Relaxed surfaces of Fe2PtCo (P4/mmm)

Miller indices refer to the conventional cell with roughly a = 2.8 Å, c = 13.4 Å. A slab's termination, or an adsorbate's site, needn't be the most stable one. Unless it was free, the lattice is the bulk crystal's, which may come from another functional.

A (104) slab (10 Co, 20 Fe and 10 Pt atoms, net moment 85 μB), relaxed in r2SCAN:
40
Lattice="2.793 0 0 0 17.1612 0 0 0 23.169" pbc="T T F"
Fe 1.397 6.648 7.066
Fe 1.397 2.431 7.337
Co 0 4.555 7.279
Fe 1.397 11.121 7.283
Co 0 0.387 7.509
Pt 0 8.899 7.461
Fe 1.397 15.542 7.471
Pt 0 13.346 7.627
Fe 1.397 4.463 9.164
Pt 0 6.662 9.275
Fe 1.397 0.442 9.413
Co 0 2.485 9.357
Pt 0 11.15 9.516
Co 0 15.565 9.538
Fe 1.397 8.878 9.663
Fe 1.397 13.506 9.767
Co 0 0.554 11.419
Fe 1.397 2.553 11.428
Pt 0 4.789 11.352
Fe 1.397 7.161 11.584
Fe 1.397 15.741 11.584
Fe 1.397 11.768 11.741
Pt 0 9.532 11.817
Co 0 13.767 11.75
Fe 1.397 0.815 13.402
Fe 1.397 5.443 13.506
Co 0 15.918 13.631
Pt 0 3.172 13.653
Co 0 11.837 13.812
Fe 1.397 13.88 13.756
Pt 0 7.659 13.894
Fe 1.397 9.858 14.005
Pt 0 0.975 15.542
Pt 0 5.422 15.708
Co 0 13.934 15.66
Fe 1.397 15.94 15.698
Fe 1.397 11.891 15.832
Fe 1.397 3.2 15.886
Co 0 9.766 15.89
Fe 1.397 7.673 16.103

A (102) slab (10 Co, 20 Fe and 10 Pt atoms, net moment 84.9 μB), relaxed in r2SCAN:
40
Lattice="2.793 0 0 0 14.1737 0 0 0 26.7711" pbc="T T F"
Fe 1.397 2.67 7.311
Co 0 7.45 7.616
Pt 0 0.491 7.741
Fe 1.397 5.584 8.145
Fe 1.397 12.499 8.426
Pt 0 10.381 8.834
Co 0 3.73 8.951
Fe 1.397 8.212 9.298
Fe 1.397 1.757 9.551
Co 0 6.293 10.085
Pt 0 13.744 10.328
Fe 1.397 4.393 10.797
Fe 1.397 11.436 10.809
Pt 0 9.133 11.37
Co 0 2.493 11.504
Fe 1.397 7.007 11.945
Fe 1.397 0.62 12.235
Co 0 5.127 12.674
Pt 0 12.604 12.84
Fe 1.397 3.234 13.386
Fe 1.397 10.321 13.386
Pt 0 8.038 13.931
Co 0 1.341 14.097
Fe 1.397 5.849 14.536
Fe 1.397 13.635 14.826
Co 0 3.976 15.268
Pt 0 11.509 15.401
Fe 1.397 2.075 15.974
Fe 1.397 9.207 15.962
Pt 0 6.898 16.443
Co 0 0.176 16.686
Fe 1.397 4.711 17.22
Fe 1.397 12.43 17.473
Co 0 2.739 17.82
Pt 0 10.262 17.937
Fe 1.397 8.143 18.345
Fe 1.397 0.885 18.626
Pt 0 5.978 19.03
Co 0 13.193 19.155
Fe 1.397 3.798 19.46

A (001) slab (2 Co, 4 Fe and 2 Pt atoms, net moment 17.2 μB), relaxed in r2SCAN with the first 3 atoms held:
8
Lattice="2.793 0 0 0 2.793 0 0 0 25.4874" pbc="T T F"
Co 0 0 11.455
Fe 1.397 1.397 12.903
Pt 0 0 14.663
Fe 1.397 1.397 7.161
Co 0 0 8.547
Fe 1.397 1.397 10.01
Fe 1.397 1.397 16.547
Pt 0 0 18.233
